Relaxed point defects in Cd3BeO4 (Pmn21)

Each is one defect in a periodic cell, named by the atoms that it adds and removes. Nearby atoms may have rearranged, and its site needn't be the most stable one. Unless it was free, the lattice is the bulk crystal's, which may come from another functional.

C in place of one O atom (Be8CCd24O31, atomic moments summing to 1.3 μB), loosely relaxed in r2SCAN:
64
Lattice="6.6661 5.8395 -5.4148 6.6661 -5.8395 -5.4148 -6.6661 5.8395 -5.4148" pbc="T T T"
O 6.691 4.841 -15.197
Be 6.672 4.871 -13.574
Cd 3.321 5.016 -13.453
O 5.267 4.107 -13.062
O 8.059 4.097 -13.05
O 3.233 6.963 -12.466
Cd 6.663 0.969 -11.063
Be 3.35 1.076 -10.882
Be 9.982 1.072 -10.882
Cd 4.972 3.903 -10.895
Cd 1.708 3.98 -10.878
Cd 8.307 3.954 -10.877
Cd -0.027 6.766 -10.794
Be 3.308 6.913 -10.845
Cd 1.696 9.732 -10.807
O 1.94 1.855 -10.367
O 4.702 1.827 -10.27
O 8.611 1.848 -10.326
O 3.351 5.326 -10.337
O 10.053 -0.456 -10.24
O 1.937 7.638 -10.211
O 6.687 -0.883 -9.863
O -0.147 4.698 -9.928
O 6.619 4.771 -9.752
Be -0.464 4.567 -8.467
Be 6.64 -0.952 -8.212
Cd 3.283 -0.801 -8.206
Cd -1.744 1.806 -8.21
Cd 8.229 1.941 -8.179
Cd 3.618 5.064 -8.159
Cd 1.679 1.897 -8.148
Cd 5.029 1.915 -8.117
Be 6.674 4.802 -8.113
Cd -1.367 7.718 -8.032
Cd 1.391 7.704 -8.029
O 5.251 -1.77 -7.792
O 8.011 -1.782 -7.675
O -1.631 3.973 -7.718
O -0.011 0.608 -7.61
O 8.037 4.047 -7.578
O 6.651 0.549 -7.543
O 5.379 3.988 -7.498
O 0.756 4.918 -7.512
C 1.702 4.056 -7.414
O -3.237 7.025 -7.099
O 3.253 6.964 -7.115
O 3.347 1.06 -7.034
Cd 4.81 -1.909 -5.655
Cd -1.66 3.99 -5.452
Cd 6.649 -4.948 -5.423
Cd -0.018 0.86 -5.407
Be 3.317 1.021 -5.4
Cd 4.966 3.921 -5.318
Cd 1.808 3.897 -5.103
O 4.705 -3.977 -4.984
O -1.954 1.865 -4.956
O -3.343 5.334 -4.985
O 3.3 -0.544 -4.901
O 1.923 1.754 -4.82
O 4.679 1.811 -4.799
Cd -1.689 1.939 -2.768
Cd 3.176 -0.73 -2.726
Cd 1.621 1.913 -2.629
O -0.052 0.561 -2.199

C in place of one O atom (Be8CCd24O31, charge +2), loosely relaxed in r2SCAN:
64
Lattice="6.6661 5.8395 -5.4148 6.6661 -5.8395 -5.4148 -6.6661 5.8395 -5.4148" pbc="T T T"
O 6.678 4.976 -15.192
Be 6.591 4.744 -13.531
Cd 3.404 5.013 -13.525
O 5.27 3.899 -13.098
O 8.032 3.987 -13.087
O 3.287 6.899 -12.492
Be 3.317 1.099 -10.988
Cd 8.296 3.903 -10.875
Cd 4.849 4.039 -10.895
Be 3.262 6.911 -10.878
Cd 1.626 9.836 -10.905
Cd 6.607 0.913 -10.815
Be 9.985 1.177 -10.832
O 1.829 1.925 -10.787
Cd 1.449 4.119 -10.834
O 4.652 1.886 -10.417
O 1.848 7.709 -10.395
O 10.11 -0.418 -10.318
O 8.546 1.816 -10.339
O 3.221 5.358 -10.235
O 3.159 -0.363 -10.088
O 6.612 4.764 -9.835
Cd 1.463 0.961 -8.882
Be 6.629 -0.969 -8.243
Cd 4.998 2.043 -8.243
Be 6.674 4.811 -8.206
Cd 1.672 7.689 -8.213
Cd 8.27 1.89 -8.136
Cd -1.514 7.628 -8.143
Cd 3.38 -1.091 -7.952
Cd -1.601 1.875 -8.04
Cd 3.524 5.168 -8.017
O 0.911 3.459 -7.889
O 8.063 -1.689 -7.758
Be -0.176 4.699 -7.825
O 6.522 0.608 -7.733
O 8.051 4.034 -7.676
O -1.556 4.058 -7.656
O 5.335 -1.776 -7.59
O 2.759 2.286 -7.625
C 2.163 3.421 -7.551
O 0.137 6.181 -7.616
O -0.065 0.414 -7.465
O 5.38 4.059 -7.539
O -3.203 6.716 -7.169
O 3.426 7.112 -7.058
Cd 6.276 -4.921 -5.667
Cd 6.669 0.665 -5.471
Cd 5.008 3.914 -5.371
Cd -1.928 4.045 -5.439
Cd 5.286 -1.748 -5.31
Cd 0.061 0.938 -5.329
O 3.355 -0.505 -5.225
Be 3.347 1.069 -5.094
Cd 1.8 3.993 -5.095
O 4.745 1.78 -4.967
O -1.997 1.886 -5.006
O 4.629 -3.797 -4.802
O 2.023 1.831 -4.753
O -0.11 4.763 -4.481
Cd 3.213 -0.912 -2.955
Cd -1.578 2.02 -2.876
Cd 1.693 1.975 -2.462
O -0.006 0.573 -2.344

C in place of one O atom (Be8CCd24O31, charge +4), loosely relaxed in r2SCAN:
64
Lattice="6.6661 5.8395 -5.4148 6.6661 -5.8395 -5.4148 -6.6661 5.8395 -5.4148" pbc="T T T"
O 6.618 4.747 -15.133
Cd 3.678 5.038 -13.768
Be 6.725 4.815 -13.494
O 8.101 4.034 -13.01
O 5.374 4.036 -12.888
O 3.319 6.736 -12.436
Cd 1.759 4.794 -11.523
Be 3.665 0.841 -10.939
Cd 6.777 0.948 -10.911
Be 9.997 1.086 -10.872
Cd 8.358 3.943 -10.829
Be 3.354 6.885 -10.795
Cd 1.679 9.806 -10.789
Cd 4.889 3.93 -10.74
O 1.279 2.644 -10.422
O 4.771 1.776 -10.345
O 8.646 1.825 -10.297
O 1.912 7.635 -10.347
O 3.264 -0.468 -10.213
O 3.288 5.333 -10.155
O 6.553 -0.93 -9.865
O 6.66 4.709 -9.725
O 0.331 4.343 -9.398
C 0.993 3.222 -9.335
Be 6.672 -1.044 -8.255
Cd 5.165 1.76 -8.188
Cd 1.661 7.793 -8.161
Cd 8.365 1.875 -8.123
Be 6.678 4.71 -8.114
Be -0.402 4.965 -8.078
O 8.177 -1.847 -8.046
Cd 3.357 -0.873 -8.045
Cd -1.631 1.899 -8.016
Cd 3.591 5.086 -8.026
Cd -1.7 7.836 -7.994
Cd 1.714 1.971 -7.677
O -0.016 6.375 -7.706
O 5.365 -1.815 -7.621
O 0.039 0.55 -7.559
O 5.318 3.871 -7.607
O 8.022 3.946 -7.543
O -1.497 4.056 -7.548
O 6.814 0.4 -7.422
O 3.35 6.993 -7.082
O 3.477 1.051 -7.017
O -3.375 6.864 -7.012
Cd 4.95 -1.963 -5.49
Cd 5.001 3.833 -5.459
Cd 6.483 -5.079 -5.386
Cd -0.083 0.758 -5.36
Be 3.367 0.986 -5.394
Cd 6.566 1.121 -5.353
Cd -1.805 3.926 -5.343
O 3.367 5.288 -5.086
O 1.906 1.752 -4.986
Cd 1.706 3.9 -5.024
O 3.415 -0.574 -4.868
O -1.97 1.822 -4.895
O 4.677 -3.996 -4.799
O 4.657 1.794 -4.744
Cd 3.186 -0.88 -2.711
Cd 1.584 1.809 -2.685
Cd -1.573 1.935 -2.732
O -0.04 0.454 -2.128

C in place of one O atom (Be8CCd24O31, charge -1, atomic moments summing to 0.7 μB), loosely relaxed in r2SCAN:
64
Lattice="6.6661 5.8395 -5.4148 6.6661 -5.8395 -5.4148 -6.6661 5.8395 -5.4148" pbc="T T T"
O 6.69 4.813 -15.199
Be 6.663 4.827 -13.572
Cd 3.305 4.979 -13.427
O 8.061 4.06 -13.07
O 5.256 4.069 -13.049
O 3.234 6.938 -12.45
Cd 6.694 0.95 -11.06
Be 3.374 1.059 -10.896
Be 10.007 1.098 -10.853
Cd 4.988 3.919 -10.864
Cd 8.314 3.944 -10.903
Cd 0.004 0.889 -10.814
Cd 1.718 3.968 -10.783
Cd -0.021 6.765 -10.791
Be 3.324 6.899 -10.829
Cd 1.717 9.731 -10.798
O 1.969 1.82 -10.386
O 4.732 1.816 -10.294
O 8.625 1.858 -10.298
O 3.375 5.325 -10.283
O 10.089 -0.42 -10.192
O 1.95 7.632 -10.217
O -0.176 4.716 -9.922
O 6.728 -0.901 -9.846
O 6.659 4.785 -9.751
Be -0.457 4.527 -8.447
Be 6.639 -0.954 -8.2
Cd 3.252 -0.757 -8.207
Cd -1.726 1.769 -8.188
Cd 8.231 1.936 -8.156
Cd 4.985 1.914 -8.127
Cd 1.537 2.013 -8.129
Be 6.697 4.807 -8.113
Cd 3.571 5.034 -8.054
Cd -1.36 7.71 -8.058
Cd 1.409 7.666 -8.036
O 5.232 -1.756 -7.812
O -1.656 3.943 -7.721
O 7.988 -1.775 -7.597
O -0.025 0.529 -7.584
O 8.059 4.049 -7.57
O 6.627 0.561 -7.545
O 5.41 3.981 -7.52
C 1.632 4.127 -7.455
O 0.674 5.048 -7.503
O 3.27 1.111 -7.063
O -3.214 6.999 -7.119
O 3.279 7.017 -7.082
Cd 4.817 -1.909 -5.672
Cd -1.62 3.987 -5.457
Cd 0.018 0.876 -5.407
Be 3.303 1.047 -5.425
Cd 4.962 3.937 -5.345
Cd 1.856 3.926 -5.194
O 4.731 -3.96 -4.962
O -1.938 1.863 -4.959
O -3.311 5.319 -4.993
O 3.296 -0.527 -4.942
O 1.94 1.789 -4.793
O 4.679 1.821 -4.837
Cd 3.186 -0.734 -2.766
Cd -1.672 1.931 -2.774
Cd 1.635 1.938 -2.606
O -0.032 0.561 -2.185

C in place of one O atom (Be8CCd24O31, charge +1, atomic moments summing to 0.7 μB), loosely relaxed in r2SCAN:
64
Lattice="6.6661 5.8395 -5.4148 6.6661 -5.8395 -5.4148 -6.6661 5.8395 -5.4148" pbc="T T T"
O 6.662 4.886 -15.209
Be 6.638 4.842 -13.587
Cd 3.327 5.076 -13.476
O 8.019 4.036 -13.069
O 5.264 4.077 -13.083
O 3.324 7.03 -12.516
Be 9.961 1.047 -10.917
Be 3.299 1.072 -10.903
Cd 4.939 3.893 -10.929
Cd 8.384 3.953 -10.881
Cd 1.403 4.074 -10.912
Be 3.266 6.887 -10.901
Cd 1.638 9.754 -10.847
Cd 6.603 0.907 -10.743
O 1.883 1.933 -10.456
O 3.238 5.264 -10.465
O 8.575 1.819 -10.414
O 1.851 7.619 -10.353
O 3.234 -0.48 -10.282
O 10.038 -0.477 -10.272
O 4.646 1.831 -10.306
O 4.644 7.608 -10.277
O 6.628 4.736 -9.813
Cd 1.722 1.492 -8.378
Cd 3.787 5.096 -8.366
Be 6.673 -1.03 -8.288
Cd -1.663 1.914 -8.258
Cd -1.767 7.862 -8.254
Cd 8.283 1.946 -8.211
O 0.981 4.281 -8.158
Be 6.7 4.767 -8.172
Cd 1.587 7.739 -8.164
Cd 3.369 -0.988 -8.097
Cd 4.997 1.895 -8.114
O 8.069 -1.793 -7.784
O 6.678 0.536 -7.778
Be -0.445 5.037 -7.84
O 5.326 -1.799 -7.674
O -0.051 0.581 -7.577
O 5.409 3.955 -7.557
O 8.057 4.033 -7.624
O -1.554 4.059 -7.622
O -0.165 6.482 -7.589
C 1.939 3.881 -7.518
O 3.316 0.98 -7.096
O 3.274 6.815 -7.147
O -3.335 6.92 -7.103
Cd 6.581 -4.926 -5.494
Cd 6.645 0.66 -5.501
Be 3.35 0.978 -5.47
Cd 5.269 -1.761 -5.39
Cd -0.032 0.875 -5.374
Cd -1.864 3.887 -5.385
Cd 4.973 3.953 -5.404
Cd 1.819 3.849 -5.184
O 4.666 -3.896 -5.024
O 3.424 -0.603 -4.963
O 4.75 1.793 -5.012
O 1.979 1.701 -4.849
O -0.048 4.716 -4.522
Cd 3.194 -0.786 -2.793
Cd 1.569 1.906 -2.659
Cd -1.669 1.97 -2.675
O -0.065 0.511 -2.248

C in place of one O atom (Be8CCd24O31, charge +3, atomic moments summing to 0.6 μB), loosely relaxed in r2SCAN:
64
Lattice="6.6661 5.8395 -5.4148 6.6661 -5.8395 -5.4148 -6.6661 5.8395 -5.4148" pbc="T T T"
O 6.675 4.962 -15.181
Cd 3.413 5.016 -13.553
Be 6.59 4.741 -13.522
O 5.266 3.905 -13.088
O 8.042 3.996 -13.083
O 3.263 6.882 -12.483
Be 3.312 1.097 -10.991
Cd 8.284 3.907 -10.878
Cd 1.588 4.088 -10.882
Cd 4.866 4.055 -10.893
Be 3.263 6.917 -10.872
Cd 1.623 9.832 -10.894
Cd 6.606 0.913 -10.823
Be 9.99 1.173 -10.83
O 1.803 1.911 -10.786
O 8.548 1.813 -10.355
O 4.65 1.89 -10.432
O 1.851 7.701 -10.366
O 10.106 -0.43 -10.334
O 3.224 5.373 -10.202
O 3.161 -0.364 -10.096
O 6.615 4.762 -9.824
Cd 1.445 0.952 -8.877
Cd 4.996 2.06 -8.266
Be 6.632 -0.966 -8.235
Cd 8.279 1.895 -8.162
Be 6.667 4.807 -8.197
Cd 1.683 7.7 -8.177
Cd -1.52 7.638 -8.113
Cd 3.386 -1.089 -7.978
Cd -1.602 1.866 -7.992
O 0.908 3.476 -7.956
Cd 3.523 5.18 -7.969
Be -0.176 4.701 -7.819
O 8.058 -1.684 -7.727
O 6.517 0.609 -7.724
O 2.748 2.297 -7.652
O 8.034 4.021 -7.658
O -1.557 4.062 -7.688
O 5.346 -1.771 -7.56
C 2.151 3.428 -7.586
O 0.137 6.183 -7.65
O 5.374 4.056 -7.525
O -0.066 0.409 -7.449
O -3.217 6.722 -7.166
O 3.456 7.139 -7.047
Cd 6.268 -4.961 -5.675
Cd 6.683 0.778 -5.528
Cd -1.926 4.054 -5.456
Cd 5.008 3.897 -5.358
Cd 5.174 -1.811 -5.343
Cd 0.076 0.933 -5.323
O 3.357 -0.507 -5.195
Be 3.354 1.066 -5.079
Cd 1.792 3.991 -5.126
O -1.992 1.898 -5.025
O 4.763 1.755 -4.946
O 4.647 -3.834 -4.761
O 2.034 1.84 -4.755
O -0.109 4.763 -4.471
Cd 3.185 -0.914 -2.927
Cd -1.569 2.024 -2.899
Cd 1.683 1.97 -2.478
O -0.012 0.573 -2.351
